Relaxed structures from a DFT study of these cases:
- a 2-atom Ru cluster on monolayer 1T-HfS2
- a single Ru adatom on monolayer 1T-HfS2
- a 3-atom Ru cluster on monolayer 1T-HfS2
- a 4-atom Ru cluster on monolayer 1T-HfS2
- a 5-atom Ru cluster on monolayer 1T-HfS2
- a 6-atom Ru cluster on monolayer 1T-HfS2

They can include metastable forms and reference structures, such as a clean host or a free molecule. Learned potentials proposed many of the starting structures, and made any amorphous part.

A slab (Hf16RuS32, net moment 2 μB), relaxed in r2SCAN+rVV10:
49
Lattice="14.534 0 0 7.267 12.5868 0 0 0 21.4" pbc="T T F"
S 18.165 8.39 1.949
S 3.647 2.054 2.01
S 7.273 2.101 2.012
S 10.898 2.099 2.014
S 14.528 2.057 2.013
S 5.467 5.237 1.988
S 9.083 5.242 2.014
S 12.702 5.236 1.993
S 16.347 5.246 1.953
S 7.304 8.402 2.012
S 10.861 8.407 2.013
S 14.534 8.388 1.954
S 9.086 11.539 2
S 12.685 11.571 2.011
S 16.353 11.556 1.988
S 20.012 11.564 2.012
Hf 16.354 3.162 3.345
Hf 12.732 9.436 3.345
Hf 19.967 9.43 3.345
Hf 7.26 -0.001 3.436
Hf 5.445 3.14 3.435
Hf 12.725 3.136 3.437
Hf 3.644 6.286 3.41
Hf 7.269 6.302 3.44
Hf 10.897 6.306 3.438
Hf 14.522 6.286 3.416
Hf 16.35 9.453 3.409
Hf 18.176 12.584 3.44
Hf 9.085 3.149 3.465
Hf 9.081 9.492 3.523
Hf 7.309 12.559 3.523
Hf 10.857 12.561 3.526
S 3.621 4.209 4.843
S 14.552 4.204 4.842
S 5.429 7.348 4.844
S 16.352 7.343 4.827
S 12.734 7.354 4.843
S 14.539 10.471 4.843
S 18.163 10.468 4.844
S 9.083 1.039 4.882
S 12.719 1.047 4.903
S 5.452 1.05 4.899
S 7.258 4.2 4.882
S 10.913 4.203 4.879
S 9.083 7.344 4.903
S 1.813 1.193 4.958
S 7.138 10.414 4.96
S 11.023 10.415 4.959
Ru 9.08 11.536 5.557

A slab (Hf16RuS32, net moment 2 μB), relaxed in PBEsol:
49
Lattice="14.3895 0 0 7.1948 12.4617 0 0 0 21.1873" pbc="T T F"
S 5.407 5.185 1.949
S 12.579 5.186 1.947
S 16.191 5.19 1.913
S 14.389 8.311 1.913
S 17.989 8.309 1.916
S 8.991 11.422 1.938
S 16.187 11.437 1.949
S 3.603 2.043 1.965
S 14.379 2.04 1.964
S 7.199 2.08 1.974
S 10.787 2.082 1.973
S 8.995 5.185 1.973
S 7.233 8.321 1.965
S 10.756 8.317 1.965
S 12.564 11.445 1.965
S 19.816 11.45 1.965
Hf 16.185 3.129 3.32
Hf 12.602 9.337 3.321
Hf 19.775 9.341 3.319
Hf 5.386 3.108 3.403
Hf 8.993 3.116 3.437
Hf 12.598 3.11 3.403
Hf 3.607 6.225 3.384
Hf 7.197 6.242 3.4
Hf 10.791 6.24 3.403
Hf 14.38 6.225 3.38
Hf 16.188 9.357 3.384
Hf 14.379 12.458 3.403
Hf 17.997 12.457 3.4
Hf 8.995 9.399 3.476
Hf 7.241 12.436 3.476
Hf 10.747 12.435 3.472
S 3.582 4.165 4.823
S 14.402 4.169 4.825
S 5.38 7.276 4.822
S 12.61 7.272 4.824
S 16.187 7.269 4.812
S 14.392 10.366 4.823
S 17.984 10.368 4.822
S 5.388 1.034 4.869
S 8.994 1.021 4.854
S 12.596 1.036 4.867
S 1.802 1.173 4.934
S 7.18 4.163 4.854
S 10.804 4.16 4.857
S 8.993 7.275 4.867
S 7.079 10.318 4.935
S 10.911 10.321 4.934
Ru 8.994 11.424 5.504

A slab (Hf16RuS32, net moment 2 μB), relaxed in rev-vdW-DF2:
49
Lattice="14.5171 0 0 7.2586 12.5722 0 0 0 21.3752" pbc="T T F"
S 16.335 5.239 1.934
S 14.519 8.383 1.934
S 18.146 8.381 1.938
S 3.635 2.061 1.993
S 7.263 2.098 2.001
S 10.883 2.1 2
S 14.506 2.057 1.992
S 5.455 5.23 1.976
S 9.074 5.231 2
S 12.69 5.232 1.973
S 7.298 8.396 1.993
S 10.85 8.391 1.993
S 9.071 11.523 1.969
S 12.675 11.547 1.993
S 16.33 11.539 1.976
S 19.993 11.552 1.993
Hf 16.328 3.161 3.344
Hf 12.717 9.418 3.344
Hf 19.948 9.422 3.343
Hf 5.434 3.135 3.434
Hf 12.71 3.137 3.434
Hf 3.639 6.28 3.413
Hf 7.261 6.297 3.431
Hf 10.887 6.295 3.434
Hf 14.508 6.28 3.408
Hf 16.332 9.44 3.413
Hf 14.506 12.569 3.434
Hf 18.156 12.568 3.431
Hf 9.073 3.143 3.468
Hf 9.075 9.482 3.512
Hf 7.305 12.547 3.512
Hf 10.842 12.545 3.506
S 16.33 7.333 4.845
S 5.436 1.043 4.905
S 9.074 1.03 4.889
S 12.707 1.045 4.904
S 3.612 4.202 4.855
S 7.245 4.2 4.889
S 10.899 4.197 4.893
S 14.53 4.207 4.857
S 5.427 7.341 4.854
S 9.073 7.339 4.904
S 12.723 7.337 4.857
S 14.519 10.457 4.855
S 18.144 10.459 4.854
S 1.819 1.191 4.969
S 7.136 10.406 4.97
S 11.014 10.409 4.969
Ru 9.074 11.525 5.552

A slab (Hf16Ru2S32), relaxed in r2SCAN+rVV10:
50
Lattice="14.534 0 0 7.267 12.5868 0 0 0 21.4" pbc="T T F"
S 18.194 8.407 1.907
S 16.378 11.553 1.908
S 3.647 2.106 1.997
S 7.262 2.079 2.035
S 10.862 2.082 2.026
S 14.53 2.096 1.972
S 5.431 5.249 2.035
S 9.028 5.213 2.036
S 12.689 5.242 1.954
S 16.37 5.253 1.976
S 7.234 8.366 2.026
S 10.884 8.368 1.954
S 14.528 8.387 1.95
S 9.08 11.535 1.972
S 19.938 11.511 2.03
S 12.734 11.55 1.976
Hf 14.508 6.274 3.345
Hf 12.687 9.428 3.345
Hf 16.357 9.444 3.329
Hf 0.005 0.003 3.406
Hf 12.709 3.137 3.406
Hf 16.355 3.162 3.414
Hf 10.884 6.284 3.443
Hf 9.072 9.438 3.406
Hf 10.916 12.584 3.414
Hf 5.443 3.142 3.458
Hf 9.058 3.127 3.462
Hf 7.236 6.281 3.462
Hf 18.148 6.363 3.47
Hf 19.964 9.418 3.458
Hf 14.585 12.535 3.47
Hf 18.138 12.58 3.459
S 1.813 1.047 4.842
S 14.522 4.211 4.831
S 12.702 7.334 4.819
S 10.908 10.471 4.831
S 5.447 1.017 4.877
S 12.74 1.086 4.859
S 3.605 4.209 4.877
S 7.247 4.184 4.915
S 10.906 4.193 4.866
S 9.085 7.349 4.866
S 16.247 7.318 4.88
S 14.461 10.411 4.88
S 7.31 10.489 4.859
S 9.043 1.069 4.984
S 5.447 7.297 4.984
S 18.686 10.788 5.309
Ru 18.065 8.68 5.389
Ru 16.55 11.304 5.389

A slab (Hf16Ru2S32), relaxed in r2SCAN+rVV10:
50
Lattice="14.534 0 0 7.267 12.5868 0 0 0 21.4" pbc="T T F"
S 12.679 5.235 1.947
S 10.873 8.363 1.948
S 14.508 8.376 1.913
S 18.212 8.401 1.892
S 16.381 11.571 1.892
S 3.649 2.107 1.993
S 7.262 2.084 2.047
S 10.85 2.076 2.047
S 14.527 2.093 1.969
S 5.436 5.247 2.047
S 9.021 5.208 2.05
S 16.371 5.248 1.966
S 7.223 8.359 2.047
S 9.076 11.534 1.97
S 19.932 11.508 2.045
S 12.73 11.554 1.966
Hf 14.506 6.27 3.334
Hf 12.684 9.427 3.334
Hf 16.347 9.438 3.255
Hf 0.011 0.006 3.413
Hf 12.704 3.139 3.403
Hf 16.352 3.162 3.404
Hf 10.879 6.281 3.438
Hf 9.07 9.432 3.403
Hf 10.915 12.58 3.405
Hf 5.437 3.139 3.463
Hf 9.052 3.125 3.492
Hf 7.233 6.277 3.492
Hf 18.146 6.361 3.465
Hf 19.96 9.428 3.479
Hf 14.582 12.534 3.465
Hf 18.145 12.571 3.478
S 1.821 1.051 4.84
S 14.525 4.218 4.823
S 12.702 7.333 4.806
S 16.235 7.334 4.849
S 14.469 10.393 4.849
S 10.916 10.47 4.823
S 5.45 1.01 4.875
S 12.753 1.099 4.862
S 3.599 4.215 4.875
S 7.241 4.18 4.933
S 10.909 4.196 4.875
S 9.089 7.349 4.875
S 7.328 10.495 4.862
S 9.051 1.045 4.99
S 5.431 7.316 4.991
Ru 18.029 8.725 5.362
S 18.751 10.826 5.392
Ru 16.571 11.251 5.362

A slab (Hf16Ru2S32, net moment 2 μB), relaxed in r2SCAN+rVV10:
50
Lattice="14.534 0 0 7.267 12.5868 0 0 0 21.4" pbc="T T F"
S 10.933 2.147 1.878
S 14.479 8.376 1.939
S 12.676 11.498 1.939
S 16.297 11.507 1.869
S 20.043 11.541 1.878
S 3.621 2.094 1.965
S 7.277 2.115 1.95
S 16.341 5.235 1.965
S 5.47 5.256 1.991
S 18.187 8.391 1.95
S 14.476 2.064 2.061
S 9.08 5.235 2.056
S 12.657 5.207 2.071
S 10.826 8.348 2.063
S 7.257 8.392 2.056
S 9.021 11.505 2.07
Hf 18.15 12.577 3.192
Hf 16.314 9.413 3.309
Hf 14.492 12.569 3.308
Hf 5.473 3.14 3.396
Hf 1.845 3.163 3.422
Hf 14.521 6.284 3.4
Hf 18.173 6.316 3.396
Hf 12.692 9.425 3.445
Hf 10.886 12.58 3.4
Hf 14.504 0.018 3.512
Hf 9.14 3.086 3.454
Hf 12.717 3.111 3.512
Hf 7.252 6.285 3.478
Hf 10.868 6.268 3.504
Hf 9.045 9.425 3.504
Hf 19.959 9.519 3.453
S 9.019 0.94 4.821
S 5.471 1.027 4.81
S 3.646 4.203 4.837
S 16.342 7.372 4.81
S 14.522 10.482 4.791
S 18.041 10.488 4.821
S 1.899 1.061 4.868
S 7.265 4.148 4.872
S 14.586 4.261 4.868
S 9.055 7.326 4.947
S 12.726 7.342 4.881
S 5.408 7.365 4.872
S 10.904 10.497 4.881
S 10.867 4.153 4.998
S 7.213 10.481 4.997
Ru 11.168 1.728 5.318
Ru 19.798 11.956 5.317
S 13.389 1.437 5.521

A slab (Hf16Ru2S32, net moment 4 μB), relaxed in r2SCAN+rVV10:
50
Lattice="14.534 0 0 7.267 12.5868 0 0 0 21.4" pbc="T T F"
S 16.326 5.226 1.95
S 12.717 5.274 1.948
S 3.625 2.077 1.988
S 7.275 2.077 1.988
S 10.909 2.059 2.007
S 14.525 2.059 2.007
S 5.45 5.233 1.956
S 9.107 5.226 1.95
S 7.25 8.425 2.028
S 10.895 8.414 1.981
S 14.541 8.414 1.982
S 18.184 8.425 2.028
S 12.717 11.554 2.005
S 19.984 11.559 1.972
S 9.035 11.548 2.054
S 16.399 11.547 2.055
Hf 3.617 0.001 3.448
Hf 7.283 0.001 3.449
Hf 5.45 3.132 3.417
Hf 9.097 3.133 3.418
Hf 16.337 3.132 3.418
Hf 12.717 3.184 3.36
Hf 7.299 6.271 3.351
Hf 10.901 6.298 3.413
Hf 14.534 6.298 3.414
Hf 18.136 6.271 3.35
Hf 9.106 9.437 3.415
Hf 16.33 9.436 3.419
Hf 12.718 9.459 3.426
Hf 19.984 9.502 3.476
Hf 18.229 12.582 3.517
Hf 21.738 12.582 3.517
S 3.625 4.187 4.83
S 7.276 4.187 4.831
S 10.896 4.228 4.838
S 14.538 4.227 4.838
S 9.074 7.32 4.845
S 12.717 7.344 4.847
S 16.36 7.319 4.846
S 1.813 1.066 4.896
S 5.45 1.056 4.873
S 9.087 1.065 4.896
S 5.449 7.149 4.864
S 10.917 10.485 4.878
S 14.517 10.485 4.879
S 12.717 1.298 4.967
S 7.408 10.416 5.072
S 18.03 10.415 5.074
Ru 19.985 11.647 5.472
Ru 5.454 9.162 6.049

A slab (Hf16Ru2S32, net moment 2 μB), relaxed in r2SCAN+rVV10:
50
Lattice="14.534 0 0 7.267 12.5868 0 0 0 21.4" pbc="T T F"
S 7.267 2.156 1.864
S 10.862 8.376 1.942
S 14.534 8.376 1.924
S 18.206 8.376 1.939
S 14.534 2.106 2.032
S 5.469 5.242 1.971
S 9.066 5.239 1.975
S 12.704 5.206 1.98
S 16.363 5.207 1.979
S 7.268 8.439 1.954
S 9.093 11.572 2.018
S 12.7 11.581 2.016
S 16.367 11.582 2.016
S 19.974 11.573 2.016
S 3.692 2.078 2.099
S 10.842 2.078 2.099
Hf 12.691 9.412 3.318
Hf 16.378 9.412 3.316
Hf 7.266 0.103 3.354
Hf 5.533 3.193 3.449
Hf 3.644 6.285 3.409
Hf 7.269 6.323 3.38
Hf 10.889 6.285 3.409
Hf 14.534 6.267 3.394
Hf 5.462 9.43 3.423
Hf 9.072 9.432 3.425
Hf 14.532 0.022 3.466
Hf 1.841 3.147 3.467
Hf 12.693 3.147 3.468
Hf 9.002 3.187 3.458
Hf 10.866 12.553 3.479
Hf 18.201 12.553 3.479
S 12.715 7.332 4.807
S 16.353 7.331 4.806
S 5.431 7.377 4.848
S 9.103 7.377 4.849
S 14.536 10.27 4.832
S 1.8 1.054 4.917
S 12.735 1.054 4.918
S 3.659 4.217 4.878
S 10.876 4.216 4.88
S 14.534 4.214 4.877
S 7.265 4.455 4.937
S 10.931 10.446 4.859
S 18.138 10.446 4.858
S 7.267 10.48 4.869
S 5.366 0.937 5.168
S 9.166 0.94 5.161
Ru 7.266 2.208 5.315
Ru 14.532 12.317 5.894

A slab (Hf16Ru2S32), relaxed in PBEsol:
50
Lattice="14.3895 0 0 7.1948 12.4617 0 0 0 21.1873" pbc="T T F"
S 7.195 2.176 1.809
S 12.583 5.141 1.916
S 16.197 5.142 1.916
S 5.413 5.189 1.901
S 8.977 5.189 1.901
S 10.762 8.31 1.886
S 14.39 8.279 1.888
S 18.016 8.31 1.887
S 7.195 8.389 1.887
S 14.39 2.063 2.011
S 9.008 11.486 2
S 12.556 11.45 1.983
S 16.223 11.45 1.983
S 19.77 11.486 2.001
S 3.659 2.049 2.055
S 10.731 2.049 2.055
Hf 7.195 0.116 3.235
Hf 3.608 6.233 3.335
Hf 10.782 6.233 3.335
Hf 7.195 6.286 3.305
Hf 12.585 9.297 3.318
Hf 16.194 9.297 3.319
Hf 1.838 3.12 3.422
Hf 12.552 3.12 3.422
Hf 5.481 3.172 3.412
Hf 8.909 3.172 3.411
Hf 14.39 6.186 3.355
Hf 5.399 9.341 3.387
Hf 8.99 9.341 3.387
Hf 14.389 0.024 3.48
Hf 10.769 12.43 3.473
Hf 18.01 12.431 3.474
S 3.632 4.182 4.838
S 10.758 4.182 4.838
S 14.39 4.16 4.843
S 12.578 7.216 4.778
S 16.201 7.216 4.779
S 5.374 7.299 4.798
S 9.016 7.299 4.798
S 10.824 10.329 4.84
S 17.956 10.328 4.841
S 1.814 1.05 4.916
S 12.576 1.05 4.916
S 7.195 4.475 4.896
S 14.389 10.057 4.87
S 7.195 10.364 4.853
S 5.403 0.959 5.195
S 8.987 0.96 5.194
Ru 7.194 2.293 5.353
Ru 14.391 12.152 5.671

A slab (Hf16Ru2S32), relaxed in rev-vdW-DF2:
50
Lattice="14.5171 0 0 7.2586 12.5722 0 0 0 21.3752" pbc="T T F"
S 7.259 2.32 1.628
S 5.441 5.299 1.927
S 9.076 5.299 1.926
S 12.627 11.419 1.907
S 16.407 11.42 1.908
S 9.043 11.524 1.943
S 19.991 11.524 1.943
S 3.652 2.092 1.959
S 10.865 2.092 1.959
S 14.517 2.097 1.975
S 12.733 5.28 1.988
S 16.301 5.28 1.988
S 7.259 8.443 1.954
S 10.982 8.451 2.09
S 18.052 8.451 2.091
S 14.517 8.492 2.182
Hf 7.258 0.12 2.869
Hf 5.517 3.192 3.313
Hf 8.999 3.193 3.312
Hf 10.829 12.532 3.312
Hf 18.206 12.531 3.312
Hf 1.838 3.169 3.397
Hf 12.678 3.168 3.397
Hf 7.259 6.328 3.364
Hf 10.896 6.327 3.416
Hf 18.139 6.326 3.416
Hf 5.434 9.412 3.446
Hf 9.083 9.412 3.446
Hf 14.517 0.028 3.464
Hf 14.517 6.297 3.512
Hf 12.776 9.509 3.718
Hf 16.258 9.509 3.718
S 1.85 1.056 4.85
S 12.667 1.056 4.85
S 3.693 4.155 4.816
S 10.824 4.155 4.816
S 14.517 4.151 4.878
S 7.259 4.39 4.876
S 5.446 7.356 4.875
S 9.071 7.356 4.875
S 7.259 10.499 4.88
S 10.818 10.553 4.934
S 18.216 10.553 4.934
S 5.454 0.847 4.971
S 9.064 0.847 4.973
S 12.652 7.235 4.964
S 16.383 7.236 4.964
Ru 7.259 2.132 5.211
Ru 14.517 11.987 5.184
S 14.517 9.752 5.553

A slab (Hf16Ru3S32, net moment 6 μB), relaxed in r2SCAN+rVV10:
51
Lattice="14.534 0 0 7.267 12.5868 0 0 0 21.4" pbc="T T F"
S 14.495 8.364 1.913
S 3.65 2.116 1.993
S 7.281 2.118 2.009
S 10.91 2.088 2.019
S 14.539 2.101 1.999
S 9.088 5.233 2.007
S 12.712 5.223 1.997
S 16.343 5.24 1.977
S 5.467 5.26 2.028
S 10.875 8.387 1.972
S 18.237 8.414 2.05
S 19.989 11.496 2
S 9.079 11.556 1.98
S 12.723 11.555 1.963
S 16.387 11.579 1.973
S 7.215 8.41 2.07
Hf 16.271 9.416 3.251
Hf 3.623 0.006 3.4
Hf 7.279 0.003 3.41
Hf 1.81 3.119 3.424
Hf 12.725 3.111 3.448
Hf 7.316 6.288 3.431
Hf 10.907 6.284 3.438
Hf 14.51 6.262 3.433
Hf 18.118 6.272 3.39
Hf 9.078 9.455 3.398
Hf 12.683 9.459 3.387
Hf 5.459 3.148 3.463
Hf 9.105 3.127 3.469
Hf 18.244 12.581 3.462
Hf 21.769 12.577 3.463
Hf 19.99 9.472 3.612
S 12.722 7.361 4.847
S 16.334 7.377 4.817
S 10.927 10.499 4.846
S 14.529 10.465 4.807
S 5.456 1.032 4.859
S 9.088 1.03 4.891
S 1.829 1.052 4.88
S 3.621 4.203 4.866
S 7.276 4.19 4.891
S 10.903 4.212 4.888
S 14.555 4.213 4.873
S 9.102 7.346 4.874
S 17.914 10.484 4.947
S 12.737 1.147 4.955
S 5.45 7.231 4.955
S 7.439 10.518 4.955
Ru 19.965 11.457 5.547
Ru 19.437 9.067 6.438
Ru 18.288 10.805 7.401

A slab (Hf16Ru3S32, net moment 2 μB), relaxed in r2SCAN+rVV10:
51
Lattice="14.534 0 0 7.267 12.5868 0 0 0 21.4" pbc="T T F"
S 10.924 8.352 1.834
S 9.063 11.58 1.828
S 7.257 8.385 1.85
S 12.709 11.533 1.935
S 3.604 2.129 1.996
S 7.261 2.116 1.96
S 10.91 2.106 1.963
S 14.575 2.111 2.021
S 5.438 5.285 2.049
S 9.088 5.299 2.008
S 12.746 5.278 2.029
S 14.545 8.35 1.998
S 18.191 8.358 2.044
S 16.361 11.523 1.958
S 20.027 11.518 1.995
S 16.372 5.258 2.097
Hf 9.105 9.457 3.192
Hf 10.865 12.584 3.348
Hf 10.906 0 3.396
Hf 5.461 3.148 3.421
Hf 9.087 3.15 3.402
Hf 12.724 3.152 3.412
Hf 7.282 6.341 3.435
Hf 10.91 6.324 3.433
Hf 5.496 9.426 3.42
Hf 12.695 9.41 3.35
Hf 16.356 9.45 3.423
Hf 7.297 12.584 3.417
Hf 14.519 12.579 3.372
Hf 1.825 3.139 3.502
Hf 3.653 6.305 3.53
Hf 14.531 6.305 3.506
S 5.436 1.024 4.816
S 9.076 1.043 4.818
S 12.711 1.062 4.838
S 7.264 4.169 4.848
S 10.912 4.177 4.844
S 14.508 10.491 4.818
S 18.149 10.501 4.843
S 1.839 1.049 4.936
S 3.665 4.183 4.921
S 14.518 4.186 4.908
S 12.729 7.365 4.944
S 16.357 7.377 4.922
S 11.054 10.575 4.917
S 5.509 7.381 4.975
S 6.847 10.706 5.234
S 9.064 6.842 5.274
Ru 10.658 8.411 5.313
Ru 7.567 8.552 5.285
Ru 8.991 11.325 5.313

A slab (Hf16Ru3S32), relaxed in r2SCAN+rVV10:
51
Lattice="14.534 0 0 7.267 12.5868 0 0 0 21.4" pbc="T T F"
S 10.844 2.067 1.946
S 14.534 2.079 1.874
S 12.701 5.254 1.869
S 16.369 5.255 1.868
S 3.689 2.068 1.95
S 7.265 2.094 2.005
S 5.463 5.243 1.966
S 9.069 5.244 1.963
S 7.267 8.392 1.986
S 10.895 8.406 1.965
S 14.534 8.45 1.951
S 18.172 8.403 1.966
S 9.093 11.527 1.966
S 12.721 11.54 2.005
S 16.346 11.538 2.005
S 19.976 11.526 1.964
Hf 12.714 3.149 3.305
Hf 16.352 3.152 3.304
Hf 14.536 6.287 3.305
Hf 3.63 0.006 3.411
Hf 10.905 0.006 3.407
Hf 5.445 3.149 3.41
Hf 9.09 3.148 3.407
Hf 3.638 6.297 3.381
Hf 7.266 6.292 3.414
Hf 10.895 6.298 3.374
Hf 9.086 9.441 3.419
Hf 12.721 9.434 3.409
Hf 16.349 9.433 3.409
Hf 19.982 9.44 3.415
Hf 7.268 12.579 3.375
Hf 7.267 0 3.47
S 1.808 1.046 4.847
S 12.725 1.044 4.846
S 10.9 4.206 4.847
S 5.438 7.335 4.847
S 9.097 7.334 4.845
S 12.711 7.335 4.846
S 16.357 7.335 4.849
S 7.267 10.504 4.846
S 5.441 1.055 4.874
S 9.095 1.056 4.871
S 3.631 4.205 4.85
S 7.268 4.196 4.852
S 10.901 10.489 4.852
S 14.534 10.477 4.873
S 18.167 10.49 4.851
Ru 14.532 2.588 5.23
Ru 13.136 5 5.244
Ru 15.933 5.003 5.252
S 14.531 4.189 6.723

A slab (Hf16Ru3S32, net moment 4 μB), relaxed in r2SCAN+rVV10:
51
Lattice="14.534 0 0 7.267 12.5868 0 0 0 21.4" pbc="T T F"
S 16.35 5.238 1.941
S 18.227 8.347 1.882
S 7.304 8.376 1.949
S 19.98 11.562 1.943
S 3.645 2.08 1.982
S 10.885 2.109 2.005
S 14.515 2.106 1.971
S 5.487 5.228 1.955
S 9.094 5.224 2.018
S 12.707 5.263 2.01
S 14.46 8.411 2.017
S 9.111 11.544 1.999
S 16.286 11.6 2.019
S 7.274 2.017 2.092
S 10.959 8.435 2.1
S 12.75 11.568 2.095
Hf 16.405 9.423 3.222
Hf 3.609 0.024 3.422
Hf 14.505 0.013 3.404
Hf 12.7 3.148 3.441
Hf 5.463 3.167 3.389
Hf 16.339 3.155 3.402
Hf 3.639 6.289 3.389
Hf 7.268 6.271 3.429
Hf 10.892 6.293 3.432
Hf 14.575 6.296 3.397
Hf 9.039 9.416 3.382
Hf 19.987 9.453 3.365
Hf 18.137 12.571 3.412
Hf 9.075 3.117 3.471
Hf 12.733 9.529 3.603
Hf 14.439 12.563 3.703
S 3.618 4.213 4.83
S 16.392 7.334 4.801
S 5.444 7.353 4.816
S 7.222 10.49 4.824
S 18.204 10.457 4.791
S 12.714 1.038 4.855
S 1.786 1.07 4.854
S 7.256 4.218 4.883
S 10.897 4.181 4.889
S 14.549 4.185 4.85
S 9.071 7.351 4.879
S 14.889 10.37 4.894
S 9.128 1.047 4.951
S 5.365 1.227 4.985
S 12.75 7.164 4.963
S 10.634 10.548 5.075
Ru 12.545 11.646 5.799
Ru 12.205 9.161 6.085
Ru 14.168 10.418 6.973

A slab (Hf16Ru3S32, net moment 2 μB), relaxed in r2SCAN+rVV10:
51
Lattice="14.534 0 0 7.267 12.5868 0 0 0 21.4" pbc="T T F"
S 7.263 2.126 1.993
S 10.906 2.113 1.989
S 14.548 2.13 2.01
S 5.473 5.229 1.989
S 9.094 5.249 2.009
S 12.717 5.247 2.019
S 16.329 5.212 2.01
S 7.281 8.388 1.983
S 10.904 8.386 2.014
S 14.52 8.381 1.994
S 18.166 8.384 1.958
S 9.114 11.53 1.998
S 12.682 11.534 2.004
S 16.342 11.544 1.961
S 19.988 11.543 1.959
S 3.631 2.099 2.082
Hf 0.004 0.002 3.372
Hf 10.902 0.004 3.409
Hf 9.087 3.143 3.432
Hf 12.718 3.14 3.442
Hf 3.632 6.293 3.369
Hf 7.265 6.299 3.429
Hf 14.54 6.294 3.446
Hf 5.454 9.439 3.405
Hf 9.077 9.441 3.435
Hf 12.721 9.441 3.441
Hf 16.344 9.436 3.408
Hf 14.533 12.586 3.371
Hf 16.343 3.149 3.528
Hf 5.471 3.162 3.491
Hf 10.902 6.294 3.458
Hf 10.895 12.57 3.512
S 9.085 1.033 4.847
S 5.44 7.355 4.843
S 7.245 10.484 4.847
S 18.165 10.487 4.835
S 1.706 0.973 4.915
S 5.538 1.014 4.917
S 12.704 1.029 4.852
S 7.284 4.207 4.901
S 10.897 4.186 4.884
S 14.516 4.203 4.92
S 3.657 4.311 4.918
S 9.073 7.345 4.88
S 12.721 7.345 4.887
S 16.364 7.358 4.852
S 10.897 10.468 4.911
S 14.55 10.494 4.851
Ru 3.604 2.109 5.602
Ru 3.196 2.142 7.784
Ru 1.603 1.983 9.113

A slab (Hf16Ru3S32), relaxed in r2SCAN+rVV10:
51
Lattice="14.534 0 0 7.267 12.5868 0 0 0 21.4" pbc="T T F"
S 7.258 2.126 1.999
S 10.902 2.112 1.986
S 14.547 2.127 2.006
S 5.471 5.223 1.996
S 9.092 5.248 2.009
S 12.715 5.247 2.013
S 16.332 5.214 2.008
S 7.28 8.385 1.982
S 10.902 8.386 2.012
S 14.52 8.383 1.99
S 18.164 8.382 1.959
S 9.113 11.532 2.001
S 12.683 11.536 2.006
S 16.34 11.542 1.962
S 19.988 11.542 1.96
S 3.632 2.098 2.084
Hf 0.003 0.002 3.373
Hf 7.264 0.002 3.373
Hf 10.9 0.005 3.407
Hf 9.089 3.143 3.433
Hf 12.718 3.141 3.438
Hf 3.634 6.292 3.37
Hf 7.266 6.301 3.431
Hf 14.539 6.295 3.439
Hf 5.454 9.438 3.404
Hf 9.078 9.442 3.435
Hf 12.722 9.441 3.438
Hf 16.345 9.437 3.409
Hf 16.343 3.148 3.525
Hf 5.473 3.161 3.505
Hf 10.902 6.294 3.454
Hf 10.897 12.573 3.516
S 9.09 1.034 4.848
S 12.704 1.032 4.849
S 5.442 7.357 4.845
S 16.362 7.357 4.85
S 7.246 10.485 4.847
S 18.167 10.488 4.834
S 1.706 0.979 4.92
S 5.541 1.005 4.921
S 7.288 4.209 4.905
S 10.899 4.188 4.882
S 14.515 4.205 4.914
S 3.646 4.309 4.921
S 9.076 7.346 4.88
S 12.724 7.346 4.884
S 10.898 10.467 4.91
S 14.551 10.492 4.85
Ru 3.607 2.1 5.606
Ru 3.27 2.082 7.794
Ru 1.942 1.948 9.435

A slab (Hf16Ru3S32, net moment 2 μB), relaxed in PBEsol:
51
Lattice="14.3895 0 0 7.1948 12.4617 0 0 0 21.1873" pbc="T T F"
S 7.192 8.305 1.806
S 10.816 8.268 1.793
S 8.973 11.467 1.788
S 7.186 2.091 1.925
S 10.803 2.086 1.922
S 12.586 11.42 1.902
S 16.194 11.408 1.924
S 19.822 11.408 1.945
S 3.568 2.11 1.956
S 14.435 2.098 1.974
S 5.377 5.229 2.005
S 8.999 5.238 1.955
S 12.629 5.226 1.981
S 14.403 8.266 1.959
S 18.004 8.272 2
S 16.213 5.21 2.062
Hf 9.022 9.367 3.162
Hf 3.56 -0.001 3.32
Hf 12.569 9.314 3.321
Hf 14.372 12.452 3.349
Hf 0.028 0.003 3.371
Hf 10.796 0.001 3.361
Hf 5.404 3.116 3.392
Hf 8.996 3.116 3.366
Hf 12.6 3.122 3.374
Hf 7.208 6.274 3.385
Hf 10.806 6.256 3.384
Hf 5.439 9.332 3.371
Hf 16.191 9.354 3.394
Hf 1.808 3.11 3.477
Hf 3.62 6.244 3.507
Hf 14.388 6.243 3.482
S 5.377 1.014 4.801
S 8.989 1.034 4.796
S 12.588 1.048 4.81
S 7.199 4.139 4.821
S 10.801 4.14 4.815
S 14.359 10.382 4.802
S 17.982 10.396 4.817
S 1.812 1.047 4.91
S 3.632 4.14 4.903
S 14.369 4.141 4.888
S 5.459 7.309 4.94
S 12.603 7.281 4.917
S 16.195 7.308 4.905
S 10.928 10.461 4.881
S 8.976 6.764 5.228
S 6.772 10.607 5.19
Ru 10.572 8.314 5.292
Ru 7.479 8.46 5.255
Ru 8.899 11.238 5.295
